Relaxed structures from a DFT study of N on C's site at the Si core of the basal 30° Shockley partial in SiC (P63mc)

They can include metastable forms and reference structures, such as a clean host or a free molecule. Learned potentials proposed many of the starting structures, and made any amorphous part.

The defect in the perfect supercell (C447NSi448, net moment 0.5 μB), relaxed in r2SCAN:
896
Lattice="18.6574 -20.1532 -1.5388 18.6574 20.1532 1.5388 0 0 12.3107" pbc="T T T"
Si 17.765 -17.632 0
C 17.768 -15.743 -0.002
Si 15.989 -15.115 -0.002
Si 21.321 -15.114 -0.002
C 15.992 -13.228 0
C 21.322 -13.229 -0.001
Si 14.214 -12.596 0
Si 19.545 -12.596 0
Si 24.877 -12.596 -0.001
C 14.216 -10.702 0.001
C 19.546 -10.703 0.001
C 24.877 -10.702 0.001
Si 10.662 -10.077 0.001
Si 15.992 -10.077 0.001
Si 21.323 -10.077 0
Si 26.654 -10.077 0.001
C 10.661 -8.189 0
C 15.992 -8.189 0
C 21.322 -8.189 0
C 26.653 -8.189 0
Si 7.108 -7.558 0
Si 12.438 -7.558 0
Si 17.769 -7.558 0
Si 23.099 -7.558 0
Si 28.43 -7.558 0
C 7.105 -5.662 -0.001
C 12.437 -5.663 -0.001
C 17.768 -5.663 -0.001
C 23.099 -5.663 -0.001
C 28.43 -5.663 -0.001
Si 5.331 -5.04 -0.003
Si 10.661 -5.039 -0.001
Si 15.991 -5.039 -0.001
Si 21.322 -5.039 -0.001
Si 26.652 -5.039 -0.001
Si 31.981 -5.04 -0.001
C 10.66 -3.15 0
C 15.991 -3.151 0
C 21.323 -3.15 0
C 26.654 -3.15 0
C 31.984 -3.15 0.001
C 5.328 -3.149 0
Si 3.556 -2.523 -0.007
Si 8.885 -2.519 0
Si 14.215 -2.519 0
Si 19.546 -2.519 0
Si 24.876 -2.519 0
Si 30.205 -2.519 0.001
C 3.536 -0.628 0.006
C 8.883 -0.625 0.001
C 14.215 -0.625 0
C 19.546 -0.625 0.001
C 24.878 -0.625 0.001
C 30.21 -0.625 0.002
C 35.554 -0.627 0.017
Si 5.331 0.002 0.004
Si 10.661 0 0
Si 15.992 -0.001 0
Si 21.323 -0.001 0.001
Si 26.654 0 0.001
Si 31.983 0.001 0.002
C 18.666 -18.281 1.527
Si 20.436 -17.63 1.542
C 15.102 -15.74 1.537
C 20.433 -15.743 1.536
Si 18.657 -15.115 1.536
C 13.327 -13.228 1.539
C 18.657 -13.229 1.538
C 23.987 -13.229 1.537
Si 16.88 -12.596 1.539
Si 22.211 -12.595 1.538
C 11.55 -10.701 1.54
C 16.881 -10.702 1.54
C 22.211 -10.702 1.539
Si 13.327 -10.077 1.54
Si 18.658 -10.077 1.54
Si 23.988 -10.077 1.539
C 7.996 -8.188 1.539
C 13.327 -8.189 1.539
C 18.657 -8.189 1.539
C 23.988 -8.189 1.539
C 29.319 -8.189 1.539
Si 9.773 -7.558 1.539
Si 15.103 -7.558 1.539
Si 20.434 -7.558 1.539
Si 25.765 -7.558 1.539
C 9.771 -5.663 1.538
C 15.102 -5.663 1.538
C 20.433 -5.663 1.538
C 25.764 -5.663 1.538
C 31.095 -5.663 1.538
Si 7.996 -5.04 1.537
Si 13.326 -5.039 1.538
Si 18.656 -5.039 1.538
Si 23.987 -5.039 1.538
Si 29.317 -5.04 1.538
C 7.994 -3.15 1.538
C 13.326 -3.151 1.538
C 18.657 -3.151 1.539
C 23.988 -3.15 1.539
C 29.319 -3.15 1.539
Si 6.22 -2.52 1.539
Si 11.55 -2.519 1.539
Si 16.88 -2.519 1.539
Si 22.211 -2.519 1.539
Si 27.541 -2.519 1.539
Si 32.868 -2.52 1.54
N 0.891 -0.627 1.542
C 6.216 -0.625 1.54
C 11.549 -0.625 1.54
C 16.881 -0.624 1.539
C 22.212 -0.624 1.54
C 27.544 -0.624 1.541
C 32.877 -0.625 1.541
Si 2.692 0.006 1.54
Si 7.998 0 1.54
Si 13.327 -0.001 1.539
Si 18.658 -0.001 1.539
Si 23.989 -0.001 1.54
Si 29.32 0 1.541
Si 34.644 0.005 1.542
C 2.651 1.872 1.539
C 7.994 1.887 1.538
C 13.326 1.888 1.538
C 18.657 1.888 1.539
C 23.988 1.888 1.539
C 29.319 1.888 1.54
C 34.65 1.888 1.54
Si 4.445 2.513 1.538
Si 9.774 2.519 1.538
Si 15.104 2.519 1.538
Si 20.434 2.519 1.539
Si 25.765 2.519 1.539
Si 31.094 2.519 1.54
C 4.436 4.407 1.536
C 9.771 4.413 1.537
C 15.102 4.414 1.538
C 20.433 4.414 1.538
C 25.764 4.414 1.538
C 31.095 4.413 1.538
Si 7.995 5.038 1.537
Si 13.326 5.038 1.538
Si 18.657 5.037 1.538
Si 23.987 5.037 1.538
Si 29.317 5.038 1.538
C 7.995 6.926 1.538
C 13.326 6.927 1.539
C 18.657 6.927 1.539
C 23.988 6.927 1.539
C 29.319 6.926 1.539
Si 11.55 7.557 1.539
Si 16.88 7.557 1.539
Si 22.211 7.557 1.539
Si 27.541 7.557 1.539
C 11.55 9.452 1.54
C 16.881 9.453 1.54
C 22.212 9.453 1.54
C 27.542 9.452 1.54
Si 13.327 10.076 1.54
Si 18.658 10.075 1.54
Si 23.988 10.076 1.54
C 13.327 11.965 1.539
C 18.658 11.967 1.539
C 23.987 11.967 1.539
Si 15.102 12.594 1.538
Si 20.434 12.594 1.539
C 15.103 14.491 1.537
C 20.433 14.495 1.537
Si 18.658 15.113 1.54
C 18.662 17.024 1.546
Si 16.873 17.631 1.542
Si 17.769 -17.64 3.08
C 17.77 -15.747 3.072
Si 15.991 -15.117 3.075
Si 21.323 -15.114 3.077
C 15.993 -13.229 3.077
C 21.322 -13.228 3.077
Si 14.215 -12.596 3.078
Si 19.545 -12.596 3.078
Si 24.877 -12.596 3.077
C 14.216 -10.702 3.078
C 19.546 -10.702 3.078
C 24.877 -10.702 3.078
Si 10.662 -10.078 3.078
Si 15.992 -10.077 3.078
Si 21.323 -10.077 3.078
Si 26.654 -10.077 3.078
C 10.661 -8.189 3.078
C 15.992 -8.189 3.078
C 21.323 -8.189 3.078
C 26.653 -8.189 3.078
Si 7.108 -7.558 3.077
Si 12.438 -7.558 3.077
Si 17.769 -7.558 3.077
Si 23.099 -7.558 3.077
Si 28.43 -7.558 3.078
C 7.105 -5.662 3.076
C 12.437 -5.663 3.076
C 17.768 -5.663 3.077
C 23.099 -5.663 3.077
C 28.43 -5.663 3.077
Si 5.331 -5.04 3.078
Si 10.661 -5.039 3.076
Si 15.991 -5.039 3.077
Si 21.322 -5.039 3.077
Si 26.652 -5.039 3.077
Si 31.981 -5.04 3.077
C 10.66 -3.15 3.077
C 15.991 -3.151 3.077
C 21.323 -3.15 3.078
C 26.654 -3.15 3.078
C 31.984 -3.15 3.078
C 5.328 -3.149 3.077
Si 3.556 -2.523 3.085
Si 8.885 -2.519 3.077
Si 14.215 -2.519 3.077
Si 19.546 -2.519 3.078
Si 24.876 -2.519 3.078
Si 30.205 -2.519 3.079
C 3.535 -0.627 3.075
C 8.883 -0.625 3.078
C 14.215 -0.625 3.078
C 19.546 -0.625 3.078
C 24.878 -0.625 3.079
C 30.21 -0.625 3.08
C 35.553 -0.628 3.067
Si 5.331 0.002 3.076
Si 10.661 0 3.078
Si 15.992 -0.001 3.078
Si 21.323 -0.001 3.078
Si 26.654 0 3.079
Si 31.983 0.001 3.08
Si 37.302 0.007 3.102
C 5.328 1.886 3.077
C 10.661 1.888 3.077
C 15.992 1.888 3.078
C 21.323 1.888 3.078
C 26.654 1.888 3.079
C 31.985 1.888 3.079
Si 7.108 2.52 3.077
Si 12.438 2.519 3.077
Si 17.768 2.519 3.078
Si 23.099 2.519 3.078
Si 28.429 2.519 3.079
Si 33.756 2.521 3.079
C 7.105 4.413 3.075
C 12.437 4.414 3.076
C 17.768 4.414 3.077
C 23.099 4.414 3.077
C 28.43 4.414 3.077
Si 5.329 5.037 3.076
Si 10.661 5.037 3.076
Si 15.991 5.037 3.077
Si 21.322 5.037 3.077
Si 26.652 5.037 3.077
Si 31.981 5.038 3.077
C 10.661 6.926 3.077
C 15.992 6.927 3.078
C 21.322 6.927 3.078
C 26.653 6.926 3.078
Si 8.885 7.558 3.077
Si 14.215 7.557 3.078
Si 19.546 7.557 3.078
Si 24.876 7.557 3.078
Si 30.207 7.558 3.078
C 8.885 9.452 3.078
C 14.216 9.453 3.079
C 19.546 9.454 3.079
C 24.877 9.453 3.079
Si 10.662 10.076 3.078
Si 15.992 10.075 3.079
Si 21.323 10.075 3.078
Si 26.654 10.076 3.078
C 15.992 11.966 3.078
C 21.322 11.967 3.078
Si 12.438 12.595 3.078
Si 17.769 12.594 3.078
Si 23.099 12.596 3.077
C 17.768 14.495 3.076
C 23.095 14.497 3.076
Si 15.987 15.111 3.076
Si 21.319 15.112 3.076
C 15.991 17.002 3.078
C 21.315 17.023 3.077
Si 19.547 17.612 3.078
Si 18.656 -20.15 4.619
C 18.66 -18.267 4.616
Si 20.435 -17.631 4.619
C 15.104 -15.741 4.614
C 20.434 -15.74 4.614
Si 18.657 -15.117 4.614
C 13.327 -13.228 4.617
C 18.656 -13.23 4.615
C 23.987 -13.227 4.616
Si 16.88 -12.596 4.616
Si 22.211 -12.595 4.616
C 11.55 -10.702 4.617
C 16.881 -10.702 4.617
C 22.211 -10.702 4.617
Si 13.327 -10.077 4.617
Si 18.657 -10.077 4.617
Si 23.988 -10.077 4.617
C 7.996 -8.188 4.616
C 13.327 -8.189 4.616
C 18.657 -8.19 4.616
C 23.988 -8.189 4.617
C 29.319 -8.189 4.617
Si 9.773 -7.558 4.616
Si 15.103 -7.558 4.616
Si 20.434 -7.558 4.616
Si 25.765 -7.558 4.617
C 9.771 -5.663 4.615
C 15.102 -5.663 4.615
C 20.433 -5.663 4.615
C 25.764 -5.663 4.616
C 31.095 -5.663 4.616
Si 7.995 -5.04 4.615
Si 13.326 -5.039 4.615
Si 18.656 -5.039 4.616
Si 23.987 -5.039 4.616
Si 29.317 -5.04 4.616
C 7.994 -3.15 4.615
C 13.326 -3.151 4.616
C 18.657 -3.151 4.616
C 23.988 -3.15 4.617
C 29.319 -3.15 4.617
Si 6.22 -2.52 4.617
Si 11.55 -2.519 4.616
Si 16.88 -2.519 4.616
Si 22.211 -2.519 4.617
Si 27.541 -2.519 4.617
Si 32.871 -2.519 4.617
C 0.896 -0.627 4.602
C 6.213 -0.625 4.615
C 11.549 -0.625 4.617
C 16.88 -0.624 4.617
C 22.212 -0.624 4.617
C 27.544 -0.624 4.618
C 32.881 -0.625 4.615
Si 2.671 0.006 4.625
Si 7.996 0 4.616
Si 13.327 -0.001 4.617
Si 18.658 -0.001 4.617
Si 23.989 -0.001 4.618
Si 29.32 0 4.618
Si 34.654 0.002 4.62
C 2.666 1.888 4.617
C 7.994 1.887 4.615
C 13.326 1.888 4.616
C 18.657 1.888 4.617
C 23.988 1.888 4.617
C 29.319 1.888 4.618
C 34.652 1.886 4.615
Si 4.446 2.521 4.618
Si 9.773 2.518 4.616
Si 15.104 2.519 4.616
Si 20.434 2.519 4.617
Si 25.765 2.519 4.617
Si 31.095 2.519 4.618
C 4.441 4.413 4.614
C 9.771 4.413 4.615
C 15.102 4.414 4.615
C 20.433 4.414 4.616
C 25.764 4.414 4.616
C 31.095 4.413 4.615
Si 7.995 5.038 4.615
Si 13.326 5.038 4.615
Si 18.657 5.037 4.616
Si 23.987 5.037 4.616
Si 29.317 5.038 4.616
C 7.995 6.926 4.616
C 13.326 6.927 4.616
C 18.657 6.927 4.616
C 23.988 6.927 4.617
C 29.319 6.926 4.617
Si 11.55 7.557 4.616
Si 16.88 7.557 4.617
Si 22.211 7.557 4.617
Si 27.541 7.557 4.617
C 11.55 9.452 4.617
C 16.881 9.453 4.617
C 22.212 9.453 4.617
C 27.542 9.452 4.617
Si 13.327 10.076 4.617
Si 18.658 10.075 4.617
Si 23.988 10.076 4.617
C 13.327 11.965 4.617
C 18.658 11.967 4.616
C 23.987 11.967 4.616
Si 15.102 12.594 4.617
Si 20.434 12.594 4.616
C 15.103 14.491 4.615
C 20.433 14.495 4.614
Si 18.658 15.113 4.612
C 18.661 17.024 4.61
Si 16.873 17.63 4.615
Si 17.769 -17.634 6.155
C 17.769 -15.742 6.153
Si 15.991 -15.115 6.154
Si 21.323 -15.114 6.153
C 15.992 -13.228 6.155
C 21.322 -13.227 6.155
Si 14.215 -12.596 6.156
Si 19.545 -12.597 6.155
Si 24.877 -12.595 6.155
C 14.216 -10.702 6.156
C 19.546 -10.703 6.156
C 24.877 -10.701 6.156
Si 10.662 -10.078 6.156
Si 15.992 -10.077 6.156
Si 21.323 -10.077 6.156
Si 26.654 -10.077 6.156
C 10.661 -8.189 6.155
C 15.992 -8.189 6.155
C 21.322 -8.189 6.155
C 26.653 -8.189 6.155
Si 7.108 -7.559 6.155
Si 12.438 -7.558 6.155
Si 17.769 -7.558 6.155
Si 23.099 -7.558 6.155
Si 28.43 -7.558 6.155
C 7.106 -5.663 6.154
C 12.437 -5.663 6.154
C 17.768 -5.663 6.154
C 23.099 -5.663 6.154
C 28.43 -5.663 6.155
Si 5.332 -5.041 6.155
Si 10.661 -5.039 6.154
Si 15.991 -5.039 6.154
Si 21.322 -5.039 6.154
Si 26.653 -5.039 6.155
Si 31.983 -5.039 6.154
C 5.33 -3.151 6.155
C 10.66 -3.15 6.155
C 15.991 -3.151 6.155
C 21.323 -3.15 6.155
C 26.654 -3.15 6.156
C 31.986 -3.15 6.156
Si 3.557 -2.521 6.158
Si 8.884 -2.519 6.155
Si 14.215 -2.519 6.155
Si 19.546 -2.519 6.155
Si 24.876 -2.519 6.156
Si 30.207 -2.519 6.156
C 3.554 -0.626 6.156
C 8.882 -0.625 6.155
C 14.215 -0.625 6.156
C 19.546 -0.625 6.156
C 24.878 -0.625 6.157
C 30.212 -0.625 6.156
C 35.542 -0.625 6.156
Si 5.332 0.001 6.158
Si 10.661 0 6.155
Si 15.992 -0.001 6.156
Si 21.323 -0.001 6.156
Si 26.654 0 6.157
Si 31.986 0.001 6.157
C 5.331 1.888 6.155
C 10.66 1.888 6.155
C 15.992 1.888 6.155
C 21.323 1.888 6.156
C 26.654 1.888 6.156
C 31.986 1.887 6.156
Si 7.109 2.52 6.154
Si 12.438 2.519 6.155
Si 17.768 2.519 6.155
Si 23.099 2.519 6.156
Si 28.43 2.519 6.156
Si 33.76 2.52 6.156
C 7.106 4.414 6.153
C 12.437 4.414 6.154
C 17.768 4.414 6.154
C 23.099 4.414 6.155
C 28.43 4.414 6.155
Si 5.331 5.039 6.154
Si 10.661 5.037 6.154
Si 15.991 5.038 6.154
Si 21.322 5.037 6.155
Si 26.652 5.037 6.155
Si 31.983 5.037 6.154
C 10.661 6.926 6.155
C 15.992 6.927 6.155
C 21.322 6.927 6.155
C 26.653 6.926 6.155
Si 8.885 7.558 6.155
Si 14.215 7.558 6.155
Si 19.546 7.557 6.155
Si 24.876 7.557 6.155
Si 30.207 7.557 6.156
C 8.885 9.452 6.156
C 14.216 9.453 6.156
C 19.546 9.453 6.156
C 24.877 9.453 6.156
Si 10.662 10.076 6.156
Si 15.993 10.076 6.156
Si 21.323 10.075 6.156
Si 26.654 10.075 6.156
C 15.993 11.967 6.155
C 21.323 11.966 6.155
Si 12.438 12.595 6.156
Si 17.769 12.596 6.154
Si 23.1 12.594 6.155
C 17.77 14.498 6.151
C 23.099 14.491 6.154
Si 15.99 15.113 6.154
Si 21.324 15.11 6.156
C 15.994 17.004 6.154
C 21.323 17.002 6.156
Si 19.552 17.631 6.161
Si 18.655 -20.151 7.697
C 18.66 -18.267 7.696
Si 20.435 -17.63 7.691
C 15.104 -15.741 7.693
C 20.434 -15.74 7.692
Si 18.657 -15.116 7.692
C 13.327 -13.228 7.694
C 18.657 -13.229 7.694
C 23.987 -13.227 7.694
Si 16.88 -12.596 7.694
Si 22.211 -12.595 7.694
C 11.55 -10.702 7.695
C 16.881 -10.702 7.695
C 22.211 -10.702 7.695
Si 13.327 -10.077 7.695
Si 18.657 -10.077 7.695
Si 23.988 -10.077 7.695
C 7.996 -8.189 7.694
C 13.327 -8.189 7.694
C 18.657 -8.19 7.694
C 23.988 -8.189 7.694
C 29.319 -8.188 7.694
Si 9.773 -7.558 7.694
Si 15.103 -7.558 7.694
Si 20.434 -7.558 7.694
Si 25.765 -7.558 7.694
C 9.772 -5.663 7.693
C 15.102 -5.663 7.693
C 20.433 -5.663 7.693
C 25.764 -5.663 7.693
C 31.096 -5.662 7.693
Si 7.996 -5.04 7.693
Si 13.326 -5.039 7.693
Si 18.656 -5.039 7.693
Si 23.987 -5.039 7.693
Si 29.318 -5.039 7.694
C 7.995 -3.151 7.693
C 13.325 -3.151 7.694
C 18.657 -3.151 7.694
C 23.988 -3.15 7.694
C 29.32 -3.15 7.695
Si 6.221 -2.52 7.694
Si 11.549 -2.519 7.694
Si 16.88 -2.519 7.694
Si 22.211 -2.519 7.694
Si 27.542 -2.519 7.695
Si 32.873 -2.519 7.695
C 0.892 -0.625 7.697
C 6.218 -0.625 7.695
C 11.548 -0.625 7.695
C 16.881 -0.624 7.695
C 22.212 -0.624 7.695
C 27.545 -0.624 7.696
C 32.877 -0.625 7.697
Si 2.669 0.002 7.696
Si 7.997 0 7.695
Si 13.326 -0.001 7.694
Si 18.658 -0.001 7.695
Si 23.989 -0.001 7.695
Si 29.322 0 7.696
Si 34.651 0 7.697
C 2.667 1.888 7.694
C 7.995 1.888 7.694
C 13.326 1.888 7.694
C 18.657 1.888 7.694
C 23.988 1.888 7.695
C 29.32 1.888 7.695
C 34.651 1.887 7.695
Si 4.445 2.519 7.694
Si 9.774 2.519 7.693
Si 15.103 2.519 7.694
Si 20.434 2.519 7.694
Si 25.765 2.519 7.695
Si 31.096 2.518 7.695
C 4.441 4.413 7.692
C 9.771 4.413 7.693
C 15.102 4.414 7.693
C 20.433 4.414 7.693
C 25.764 4.414 7.694
C 31.096 4.413 7.693
Si 7.996 5.038 7.692
Si 13.326 5.038 7.693
Si 18.657 5.037 7.693
Si 23.987 5.037 7.694
Si 29.318 5.037 7.694
C 7.996 6.926 7.694
C 13.326 6.927 7.694
C 18.657 6.927 7.694
C 23.988 6.927 7.694
C 29.319 6.926 7.694
Si 11.55 7.557 7.694
Si 16.88 7.557 7.694
Si 22.211 7.557 7.694
Si 27.541 7.557 7.694
C 11.55 9.452 7.695
C 16.881 9.453 7.695
C 22.211 9.453 7.695
C 27.542 9.452 7.695
Si 13.327 10.076 7.695
Si 18.657 10.076 7.695
Si 23.988 10.075 7.695
C 13.327 11.965 7.694
C 18.657 11.967 7.694
C 23.988 11.965 7.694
Si 15.103 12.595 7.694
Si 20.434 12.594 7.694
C 15.104 14.492 7.693
C 20.434 14.491 7.693
Si 18.658 15.113 7.694
C 18.659 17.005 7.694
Si 16.88 17.634 7.696
Si 17.768 -17.64 9.231
C 17.77 -15.747 9.234
Si 15.991 -15.116 9.232
Si 21.323 -15.114 9.23
C 15.993 -13.229 9.233
C 21.322 -13.228 9.233
Si 14.215 -12.596 9.233
Si 19.546 -12.596 9.233
Si 24.877 -12.596 9.233
C 14.216 -10.702 9.234
C 19.546 -10.702 9.234
C 24.877 -10.702 9.234
Si 10.662 -10.078 9.234
Si 15.992 -10.077 9.234
Si 21.323 -10.077 9.234
Si 26.654 -10.077 9.234
C 10.661 -8.189 9.233
C 15.992 -8.189 9.233
C 21.323 -8.189 9.233
C 26.653 -8.189 9.233
Si 7.108 -7.559 9.233
Si 12.438 -7.558 9.233
Si 17.769 -7.558 9.233
Si 23.099 -7.558 9.233
Si 28.43 -7.558 9.233
C 7.106 -5.663 9.231
C 12.437 -5.663 9.232
C 17.768 -5.663 9.232
C 23.099 -5.663 9.232
C 28.43 -5.663 9.232
Si 5.332 -5.041 9.231
Si 10.661 -5.039 9.232
Si 15.991 -5.039 9.232
Si 21.322 -5.039 9.232
Si 26.652 -5.039 9.232
Si 31.983 -5.039 9.233
C 5.33 -3.151 9.232
C 10.66 -3.15 9.233
C 15.991 -3.151 9.233
C 21.323 -3.15 9.233
C 26.654 -3.15 9.233
C 31.986 -3.15 9.234
Si 3.557 -2.521 9.231
Si 8.884 -2.519 9.233
Si 14.215 -2.519 9.233
Si 19.546 -2.519 9.233
Si 24.876 -2.519 9.233
Si 30.207 -2.519 9.234
C 3.554 -0.626 9.236
C 8.882 -0.625 9.235
C 14.214 -0.625 9.233
C 19.546 -0.625 9.234
C 24.878 -0.625 9.234
C 30.212 -0.625 9.236
C 35.542 -0.626 9.237
Si 5.332 0.002 9.233
Si 10.661 0 9.234
Si 15.992 -0.001 9.233
Si 21.323 -0.001 9.234
Si 26.654 0 9.234
Si 31.987 0.001 9.236
C 5.331 1.888 9.232
C 10.661 1.888 9.233
C 15.992 1.888 9.233
C 21.323 1.888 9.233
C 26.654 1.888 9.234
C 31.986 1.887 9.235
Si 7.109 2.52 9.232
Si 12.438 2.519 9.232
Si 17.768 2.519 9.233
Si 23.099 2.519 9.233
Si 28.43 2.519 9.234
Si 33.76 2.52 9.233
C 7.106 4.414 9.231
C 12.437 4.414 9.232
C 17.768 4.414 9.232
C 23.099 4.414 9.232
C 28.43 4.414 9.232
Si 5.331 5.039 9.23
Si 10.661 5.038 9.232
Si 15.991 5.037 9.232
Si 21.322 5.037 9.232
Si 26.652 5.037 9.232
Si 31.983 5.037 9.232
C 10.661 6.926 9.233
C 15.992 6.927 9.233
C 21.322 6.927 9.233
C 26.653 6.926 9.233
Si 8.885 7.558 9.233
Si 14.215 7.557 9.233
Si 19.546 7.558 9.233
Si 24.876 7.557 9.233
Si 30.207 7.557 9.233
C 8.885 9.452 9.234
C 14.216 9.453 9.234
C 19.546 9.454 9.234
C 24.877 9.452 9.234
Si 10.662 10.076 9.234
Si 15.992 10.076 9.234
Si 21.323 10.075 9.234
Si 26.654 10.075 9.234
C 15.992 11.966 9.233
C 21.323 11.965 9.233
Si 12.438 12.595 9.233
Si 17.769 12.595 9.233
Si 23.1 12.594 9.233
C 17.769 14.492 9.231
C 23.099 14.49 9.231
Si 15.991 15.113 9.232
Si 21.324 15.112 9.232
C 15.994 17.003 9.233
C 21.323 17.002 9.233
Si 19.549 17.633 9.234
C 18.665 -18.28 10.784
Si 20.436 -17.631 10.767
C 15.102 -15.74 10.77
C 20.432 -15.743 10.77
Si 18.656 -15.115 10.77
C 13.327 -13.227 10.772
C 18.657 -13.229 10.772
C 23.987 -13.229 10.772
Si 16.88 -12.596 10.772
Si 22.211 -12.595 10.771
C 11.55 -10.701 10.773
C 16.881 -10.702 10.773
C 22.211 -10.702 10.773
Si 13.327 -10.077 10.773
Si 18.657 -10.077 10.772
Si 23.988 -10.077 10.773
C 7.996 -8.188 10.772
C 13.327 -8.189 10.772
C 18.657 -8.189 10.772
C 23.988 -8.189 10.772
C 29.319 -8.189 10.772
Si 9.773 -7.558 10.772
Si 15.103 -7.558 10.772
Si 20.434 -7.558 10.772
Si 25.765 -7.558 10.772
C 9.771 -5.663 10.771
C 15.102 -5.663 10.771
C 20.433 -5.663 10.771
C 25.764 -5.663 10.771
C 31.095 -5.663 10.771
Si 7.995 -5.04 10.77
Si 13.326 -5.039 10.771
Si 18.656 -5.039 10.771
Si 23.987 -5.039 10.771
Si 29.317 -5.04 10.771
C 7.994 -3.15 10.772
C 13.326 -3.151 10.771
C 18.657 -3.151 10.772
C 23.988 -3.15 10.772
C 29.319 -3.151 10.772
Si 6.22 -2.52 10.77
Si 11.55 -2.519 10.772
Si 16.88 -2.519 10.772
Si 22.211 -2.519 10.772
Si 27.541 -2.519 10.772
Si 32.871 -2.519 10.774
C 0.896 -0.627 10.791
C 6.213 -0.625 10.776
C 11.549 -0.625 10.773
C 16.88 -0.624 10.772
C 22.212 -0.624 10.773
C 27.544 -0.625 10.773
C 32.881 -0.624 10.779
Si 2.671 0.006 10.768
Si 7.996 0 10.774
Si 13.327 -0.001 10.772
Si 18.658 -0.001 10.772
Si 23.989 -0.001 10.773
Si 29.32 0 10.774
Si 34.654 0.002 10.773
C 2.666 1.888 10.771
C 7.994 1.887 10.772
C 13.326 1.888 10.771
C 18.657 1.888 10.772
C 23.988 1.888 10.772
C 29.319 1.888 10.773
C 34.652 1.886 10.775
Si 4.446 2.521 10.769
Si 9.773 2.518 10.771
Si 15.104 2.519 10.771
Si 20.434 2.519 10.772
Si 25.765 2.519 10.772
Si 31.095 2.519 10.772
C 4.441 4.413 10.769
C 9.771 4.413 10.77
C 15.102 4.414 10.771
C 20.433 4.414 10.771
C 25.764 4.414 10.771
C 31.095 4.413 10.771
Si 7.995 5.038 10.77
Si 13.326 5.038 10.771
Si 18.657 5.037 10.771
Si 23.987 5.037 10.771
Si 29.317 5.038 10.771
C 7.995 6.926 10.771
C 13.326 6.927 10.772
C 18.657 6.927 10.772
C 23.988 6.927 10.772
C 29.319 6.926 10.772
Si 11.55 7.557 10.772
Si 16.88 7.557 10.772
Si 22.211 7.557 10.772
Si 27.541 7.557 10.772
C 11.551 9.452 10.773
C 16.881 9.453 10.773
C 22.211 9.453 10.773
C 27.542 9.452 10.773
Si 13.327 10.076 10.773
Si 18.657 10.076 10.773
Si 23.989 10.075 10.773
C 13.327 11.965 10.772
C 18.657 11.967 10.773
C 23.988 11.965 10.772
Si 15.103 12.595 10.772
Si 20.434 12.594 10.771
C 15.104 14.492 10.771
C 20.434 14.491 10.77
Si 18.658 15.113 10.77
C 18.659 17.005 10.773
Si 16.88 17.633 10.772
Si 37.303 0.008 12.291
C 5.328 1.887 12.31
C 10.661 1.888 12.31
C 15.992 1.888 12.31
C 21.323 1.888 12.311
C 26.654 1.888 12.311
C 31.985 1.888 12.312
Si 7.108 2.52 12.31
Si 12.438 2.519 12.31
Si 17.769 2.519 12.31
Si 23.099 2.519 12.311
Si 28.429 2.519 12.311
Si 33.757 2.522 12.31
C 7.105 4.413 12.309
C 12.437 4.414 12.309
C 17.768 4.414 12.31
C 23.099 4.414 12.31
C 28.43 4.414 12.31
Si 5.329 5.037 12.308
Si 10.661 5.037 12.309
Si 15.991 5.038 12.31
Si 21.322 5.037 12.31
Si 26.652 5.037 12.31
Si 31.981 5.038 12.31
C 10.661 6.926 12.31
C 15.992 6.927 12.311
C 21.322 6.927 12.311
C 26.653 6.926 12.311
Si 8.885 7.558 12.31
Si 14.215 7.558 12.311
Si 19.546 7.557 12.311
Si 24.876 7.557 12.311
Si 30.206 7.558 12.311
C 8.885 9.452 12.312
C 14.216 9.453 12.312
C 19.546 9.453 12.312
C 24.877 9.453 12.312
Si 10.662 10.076 12.311
Si 15.993 10.076 12.312
Si 21.323 10.075 12.312
Si 26.654 10.076 12.312
C 15.993 11.967 12.311
C 21.323 11.966 12.311
Si 12.438 12.595 12.311
Si 17.769 12.596 12.312
Si 23.1 12.594 12.31
C 17.77 14.498 12.312
C 23.099 14.491 12.309
Si 15.99 15.113 12.31
Si 21.324 15.11 12.306
C 15.994 17.004 12.313
C 21.323 17.002 12.309
Si 19.552 17.631 12.306
